Relaxed surfaces of BeTi3Co3B2 (P-62m)

Miller indices refer to the conventional cell with roughly a = 5.8 Å, c = 3.1 Å. A slab's termination, or an adsorbate's site, needn't be the most stable one. Unless it was free, the lattice is the bulk crystal's, which may come from another functional.

A (11-21) slab (10 B, 5 Be, 15 Co and 15 Ti atoms), relaxed in PBEsol with the first 15 atoms held:
45
Lattice="6.6116 0 0 -1.0555 6.5268 0 0 0 24.3119" pbc="T T F"
Be 3 3.525 10.554
Co 4.391 5.158 10.552
B 2.25 0.055 11.622
B -0.305 2.23 11.622
Ti 4.473 0.779 11.785
Ti 0.055 4.54 11.785
Co 4.391 3.212 12.157
Co 2.47 4.847 12.157
Ti 1.918 2.253 12.364
Co 0.335 0.393 12.688
Be 4.501 5.287 12.69
B 3.75 1.817 13.758
B 1.195 3.992 13.758
Ti 5.973 2.541 13.921
Ti 1.555 6.303 13.921
Ti 3.768 1.024 7.577
B 4.818 3.115 7.569
Ti 0.409 3.883 7.577
B 2.306 5.254 7.569
Co 6.057 1.447 8.017
Ti 4.571 5.369 8.018
Co 0.461 6.21 8.017
Be 1.545 1.815 8.178
Co 2.954 3.47 8.342
B 4.818 0.452 9.502
B -0.323 4.828 9.502
Ti 5.156 2.785 9.74
Ti 1.926 5.534 9.74
Co 2.878 1.434 9.92
Co 0.956 3.07 9.92
Ti 0.442 0.519 10.191
Co 5.036 0.087 14.359
Co -0.719 4.985 14.359
Ti 3.429 4.028 14.475
Be 0.469 0.551 14.79
Co 1.875 2.202 14.846
B 5.271 3.563 15.943
B 2.676 5.773 15.943
Ti 4.018 1.599 16.024
Ti 0.937 4.222 16.024
Co 1.871 0.118 16.28
Co -0.183 1.865 16.28
Ti 4.922 5.782 16.569
Co 3.308 3.886 16.745
Be 1.776 2.087 17.134

A (20-21) slab (24 B, 12 Be, 36 Co and 36 Ti atoms), relaxed in PBEsol:
108
Lattice="5.8133 0 0 0 16.1271 0 0 0 26.498" pbc="T T F"
Co 4.252 1.009 7.541
Ti 1.846 6.92 8.047
Be 5.742 2.611 8.096
Be 2.797 10.591 8.135
Ti 4.713 14.862 8.064
B 2.816 4.85 8.167
B 5.753 12.807 8.172
Ti 2.488 2.517 8.382
Co 0.87 4.596 8.447
Ti 5.429 10.495 8.401
Co 3.795 12.547 8.418
Co 0.755 0.499 8.451
Co 3.678 8.548 8.542
B 2.858 0.17 8.645
Ti 1.651 14.267 8.637
Ti 4.564 6.228 8.656
B 5.762 8.198 8.737
Co 4.315 3.753 9.254
Co 1.427 11.788 9.284
Ti 4.619 1.153 9.931
B 2.905 7.166 10.012
Ti 1.693 9.204 9.982
B 0.021 15.235 9.984
Co 0.725 2.839 10.212
Co 0.738 6.893 10.236
Co 3.643 10.873 10.214
Co 3.635 14.988 10.239
Be 5.795 4.883 10.335
Be 2.918 12.954 10.317
Ti 2.419 4.918 10.374
Ti 5.33 12.979 10.367
Ti 1.681 0.64 10.618
B 2.911 2.628 10.611
B 0.006 10.7 10.632
Ti 4.584 8.699 10.659
Co 4.354 6.148 11.293
Co 1.451 14.206 11.266
B 5.793 1.587 11.91
Ti 4.568 3.581 11.95
B 2.885 9.649 11.934
Ti 1.676 11.656 11.946
Be 2.898 15.444 12.243
Co 3.63 1.339 12.258
Co 0.724 5.385 12.285
Be 0.011 7.386 12.26
Ti 2.447 7.377 12.293
Co 0.726 9.426 12.289
Co 3.638 13.461 12.287
Ti 5.355 15.444 12.267
Ti 1.654 3.099 12.537
Ti 4.564 11.167 12.541
B 2.906 5.093 12.621
B 0.003 13.163 12.618
Co 1.445 0.547 13.235
Co 4.352 8.61 13.263
B 5.813 4.064 13.877
B 2.91 12.122 13.88
Ti 4.56 6.059 13.961
Ti 1.658 14.118 13.957
Be 2.918 1.771 14.238
Ti 5.353 1.78 14.205
Co 3.631 3.772 14.213
Co 0.723 7.818 14.24
Ti 2.448 9.841 14.231
Co 0.732 11.823 14.211
Co 3.633 15.859 14.209
Be 5.805 9.841 14.254
Ti 1.662 5.576 14.548
B 2.887 7.57 14.588
Ti 4.583 13.628 14.552
B 5.792 15.635 14.564
Co 1.447 3.009 15.205
Co 4.357 11.078 15.232
Ti 1.677 0.459 15.839
B 0.004 6.53 15.887
Ti 4.588 8.518 15.88
B 2.912 14.584 15.866
Ti 5.326 4.239 16.124
Ti 2.424 12.306 16.131
Be 2.888 4.274 16.163
Be 0.011 12.33 16.181
Co 3.645 2.264 16.262
Co 3.632 6.319 16.286
Co 0.729 10.297 16.259
Co 0.737 14.412 16.284
B 5.812 1.991 16.486
B 2.928 10.05 16.514
Ti 4.6 16.08 16.516
Ti 1.712 8.004 16.567
Co 1.408 5.405 17.243
Co 4.334 13.496 17.214
B 2.856 0.959 17.761
Ti 1.657 2.929 17.842
B 5.764 8.987 17.853
Ti 4.557 11.017 17.861
Co 0.772 0.609 17.956
Co 3.661 8.658 18.047
Co 3.777 4.561 18.051
Ti 5.394 6.64 18.116
Co 0.888 12.738 18.08
Ti 2.522 14.789 18.097
B 5.723 4.307 18.331
B 2.846 12.478 18.326
Be 2.835 6.546 18.401
Ti 1.806 10.422 18.434
Be 5.703 14.694 18.362
Ti 4.753 2.237 18.451
Co 1.345 8.149 18.957

A (0001) slab (8 B, 4 Be, 12 Co and 12 Ti atoms), relaxed in PBEsol with the first 18 atoms held:
36
Lattice="5.8133 0 0 -2.9067 5.0345 0 0 0 25.7229" pbc="T T F"
Be 0 0 10.499
Ti 2.463 0 10.499
Ti -1.231 2.133 10.499
Ti 1.675 2.901 10.499
Co 4.357 0 12.074
Co 0.728 1.261 12.074
B 2.907 1.678 12.074
B 0 3.356 12.074
Co -2.178 3.773 12.074
Be 0 0 13.649
Ti 2.463 0 13.649
Ti -1.231 2.133 13.649
Ti 1.675 2.901 13.649
Co 4.357 0 15.223
Co 0.728 1.261 15.223
B 2.907 1.678 15.223
B 0 3.356 15.223
Co -2.178 3.773 15.223
Be 0 0 7.226
Ti 2.503 0 7.413
Ti -1.252 2.168 7.413
Ti 1.655 2.866 7.413
Co 4.361 0 8.863
Co 0.726 1.258 8.863
B 2.907 1.678 8.889
B 0 3.356 8.889
Co -2.18 3.777 8.863
Ti 2.42 0 16.763
Ti -1.21 2.096 16.763
Ti 1.697 2.939 16.763
Be 0 0 17.021
B 2.907 1.678 18.301
B 0 3.356 18.301
Co 4.047 0 18.374
Co 0.883 1.53 18.374
Co -2.024 3.505 18.374

A (10-10) slab (6 B, 3 Be, 9 Co and 9 Ti atoms), relaxed in PBEsol with the first 9 atoms held:
27
Lattice="3.1494 0 0 0 5.8133 0 0 0 28.5421" pbc="T T F"
Ti 0 0.444 12.384
Be 0 2.907 12.384
Co 1.575 4.363 12.384
Co 1.575 2.178 13.646
B 1.575 0 14.063
Ti 0 4.138 14.517
Ti 0 1.231 15.286
B 1.575 2.907 15.741
Co 1.575 5.085 16.158
Be 0 0.09 7.193
Co 1.575 1.541 7.538
Ti 0 3.297 7.453
Co 1.575 5.019 8.512
B 1.575 2.9 9.081
Ti 0 1.202 9.465
Ti 0 4.147 10.261
B 1.575 0 10.71
Co 1.575 2.174 11.132
Co 1.575 1.462 17.425
Ti 0 3.362 17.412
Be 0 5.805 17.428
Co 1.575 5.072 18.711
B 1.575 2.966 19.101
Ti 0 1.289 19.501
Ti 0 4.097 20.411
B 1.575 0.02 20.607
Co 1.575 2.039 21.038

A (21-31) slab (14 B, 7 Be, 21 Co and 21 Ti atoms), relaxed in PBEsol with the first 24 atoms held:
63
Lattice="6.6116 0 0 0.4447 8.5599 0 0 0 25.9658" pbc="T T F"
Co 4.391 4.576 10.881
Be 4.501 6.719 10.879
Ti 4.473 2.127 11.127
B 2.25 1.385 11.15
Ti 1.918 3.699 11.32
Ti 1.555 8.009 11.817
Co 0.335 1.979 12.098
Co 3.97 8.399 12.101
B 1.195 5.732 12.236
Be 5.556 0.398 12.507
Co 5.891 6.816 12.509
B 3.75 3.625 12.779
Ti 5.973 4.367 12.756
Ti 3.418 5.939 12.949
Ti 2.61 1.689 13.446
Co 5.026 2.079 13.73
Co 1.835 4.219 13.726
B 2.695 7.971 13.865
Co 0.335 0.496 14.138
Be 0.445 2.638 14.136
B 5.251 5.864 14.408
Ti 0.862 6.606 14.385
Ti 4.918 8.178 14.577
Ti 4.11 3.929 15.075
B 3.692 7.4 7.635
Be 1.616 2.529 7.68
Co 1.687 0.083 7.782
Ti 1.781 6.177 7.919
Ti 6.064 7.868 8.016
B 6.256 5.589 8.094
Ti 5.322 3.464 8.583
Co 4.444 6.076 8.761
Co 0.959 4.078 8.923
Be 3.09 4.407 9.04
B 4.813 1.258 9.075
Co 2.971 2.301 9.28
B 1.179 7.706 9.511
Ti 0.451 1.497 9.641
Ti 3.412 8.476 9.583
Ti 6.637 5.804 10.299
Co 2.442 6.093 10.371
Co 5.905 8.307 10.442
B 6.305 3.48 10.62
Co 6.539 4.334 15.418
Co 3.379 6.518 15.403
B 3.753 1.659 15.492
Be 1.975 4.906 15.715
Co 1.852 2.757 15.831
Ti 1.944 0.224 16.045
B 6.758 8.108 16.012
Ti 5.971 1.84 16.162
Ti 5.52 6.199 16.686
Co 1.331 6.542 16.946
Co 4.364 0.02 16.98
B 5.216 3.91 17.191
Co 3.357 4.827 17.271
B 1.213 1.827 17.638
Ti 3.538 2.364 17.612
Ti 0.866 4.163 17.745
Be 3.317 6.993 17.677
Ti 7.025 8.397 18.157
Co 2.288 0.435 18.424
Co 6.048 2.371 18.375

A (30-31) slab (14 B, 7 Be, 21 Co and 21 Ti atoms), relaxed in PBEsol with the first 24 atoms held:
63
Lattice="5.8133 0 0 2.9067 10.7058 0 0 0 24.6945" pbc="T T F"
Ti 4.582 4.556 10.341
B 5.813 2.591 10.68
B 2.907 6.159 10.68
Co 4.357 9.728 10.68
Co 3.635 2.395 11.048
Ti 1.675 4.194 11.019
Be 2.907 0.412 11.42
Ti 5.37 0.412 11.42
Ti 4.582 7.335 11.822
Co 6.542 9.135 11.793
Co 1.45 1.802 12.161
B 5.813 5.37 12.161
B 2.907 8.939 12.161
Co 3.635 5.174 12.529
Ti 7.488 6.974 12.5
Be 2.907 3.191 12.901
Ti 5.37 3.191 12.901
Co 3.635 1.208 13.274
Ti 4.582 10.115 13.303
B 5.813 1.012 13.642
Co 1.45 4.581 13.642
B 5.813 8.15 13.642
Co 3.635 7.954 14.01
Ti 7.488 9.753 13.981
Ti 7.636 9.781 7.384
Co 0.873 0.778 7.547
B 2.878 0.414 7.854
Co 4.247 3.925 7.912
B 2.813 7.823 7.851
Ti 4.55 9.229 8.073
Be 5.7 5.608 8.228
Co 6.67 7.62 8.186
Ti 2.488 5.612 8.508
Ti 4.641 1.832 8.834
Co 6.554 3.641 8.902
B 2.855 3.411 9.211
Co 4.324 6.983 9.155
B 2.927 10.487 9.211
Co 6.573 10.295 9.538
Ti 1.658 1.435 9.555
Ti 2.42 8.346 10.004
Be 5.806 8.323 9.973
Co 6.533 6.275 10.25
Ti 5.334 5.966 14.326
Be 2.855 5.99 14.365
Ti 1.68 2.178 14.725
Co 3.654 4.047 14.795
B 2.897 0.225 15.085
B 5.829 3.816 15.096
Co 7.225 7.372 15.211
Ti 4.601 1.813 15.46
Co 0.799 0.015 15.585
Ti 5.371 8.716 15.839
Co 3.791 6.628 16.134
Be 2.9 8.649 16.113
Ti 1.668 4.994 16.257
Co 7.202 10.205 16.387
B 2.885 3.063 16.504
B 5.732 6.451 16.477
Co 0.796 2.715 16.802
Ti 4.768 4.417 16.967
Ti 2.59 0.922 17.177
Be 5.688 0.795 17.408

A (30-31) slab (28 B, 14 Be, 42 Co and 42 Ti atoms), relaxed in PBEsol:
126
Lattice="5.8133 0 0 0 21.4116 0 0 0 25.0672" pbc="T T F"
Be 5.688 0.042 7.357
Ti 2.591 21.301 7.571
Ti 1.874 6.957 7.699
Co 3.8 8.595 7.847
Ti 4.758 17.863 7.768
Co 0.785 19.536 7.961
B 2.81 4.994 8.224
B 5.8 8.262 8.183
Co 1.338 11.901 8.233
Co 4.271 1.312 8.337
B 5.708 15.853 8.257
B 2.874 19.191 8.261
Be 5.793 2.846 8.454
Ti 4.582 6.363 8.473
Be 2.793 13.637 8.518
Ti 1.666 17.265 8.503
Co 0.862 4.848 8.587
Co 3.76 15.661 8.581
Ti 5.383 13.599 8.843
Ti 2.437 2.77 8.87
Ti 1.703 9.745 9.138
Co 0.8 0.819 9.176
Co 3.646 11.618 9.209
Ti 4.586 20.424 9.319
Co 4.334 4.094 9.484
B 2.926 7.68 9.541
B 5.75 11.366 9.519
Co 1.401 14.969 9.52
B 2.895 0.584 9.675
B 0.002 18.441 9.666
Co 0.763 7.423 9.838
Ti 4.538 9.376 9.819
Co 3.643 18.178 9.941
Ti 1.661 20.069 10.038
Ti 2.438 5.54 10.378
Be 5.801 5.472 10.428
Be 2.896 16.228 10.438
Ti 5.328 16.297 10.424
Co 0.712 3.421 10.603
Ti 1.714 12.522 10.567
Co 3.626 14.192 10.573
Ti 4.638 1.796 10.673
Co 4.352 6.958 11.024
B 2.885 10.513 10.974
B 5.806 14.078 11.03
B 2.893 3.344 11.064
Co 1.445 17.663 11.109
B 5.79 21.221 11.134
Co 0.725 10.385 11.337
Ti 4.583 12.107 11.373
Ti 1.692 1.369 11.469
Be 0.009 8.381 11.62
Co 3.638 21.1 11.55
Ti 2.445 8.34 11.731
Be 2.932 19.084 11.805
Ti 5.346 19.05 11.874
Ti 4.526 4.531 12.24
Co 0.731 6.449 12.202
Ti 1.614 15.254 12.24
Co 3.627 17.122 12.252
Co 4.353 9.729 12.448
B 5.805 2.575 12.523
B 2.898 6.175 12.544
B 2.882 13.289 12.45
B 5.789 16.873 12.617
Co 1.446 20.433 12.619
Ti 1.62 4.219 12.827
Co 0.721 13.039 12.815
Ti 4.521 14.908 12.827
Co 3.637 2.301 12.865
Ti 2.44 11.112 13.193
Ti 5.351 0.41 13.336
Be 0.026 11.078 13.262
Be 2.916 0.369 13.447
Co 0.731 9.062 13.517
Ti 4.598 7.381 13.598
Ti 1.676 18.054 13.694
Co 3.632 19.777 13.73
B 2.883 8.941 13.933
Co 1.445 1.792 14.043
B 5.8 5.406 14.003
Co 4.351 12.499 13.959
B 2.899 16.083 14.037
B 5.792 19.649 14.093
Ti 1.731 6.955 14.394
Co 3.619 5.329 14.464
Co 0.719 15.97 14.494
Ti 4.621 17.639 14.501
Be 2.894 3.278 14.639
Ti 2.421 13.865 14.643
Be 5.803 13.934 14.629
Ti 5.345 3.211 14.689
Ti 4.568 10.093 15.029
Co 0.736 11.984 15.126
Co 3.669 1.327 15.229
Ti 1.631 20.786 15.248
B 5.802 8.166 15.392
B 2.909 11.72 15.401
B 0.019 1.07 15.527
Co 4.308 15.193 15.547
B 2.843 18.795 15.548
Co 1.428 4.656 15.583
Ti 1.679 9.738 15.748
Co 3.707 7.931 15.891
Co 0.739 18.544 15.859
Ti 4.61 20.417 15.929
Ti 5.344 5.98 16.198
Ti 2.476 16.563 16.225
Co 3.769 3.902 16.48
Co 0.853 14.501 16.486
Be 5.699 16.525 16.549
Ti 1.675 2.387 16.594
Be 2.886 5.905 16.613
Ti 4.572 12.897 16.564
Co 1.364 7.439 16.73
B 5.716 3.756 16.843
B 5.78 10.971 16.806
B 2.801 14.309 16.811
Co 4.245 18.261 16.834
B 2.894 0.488 16.884
Co 3.691 10.625 17.106
Co 0.893 0.155 17.221
Ti 1.852 12.299 17.299
Ti 4.78 1.793 17.369
Ti 5.498 8.861 17.497
Be 2.782 8.708 17.71
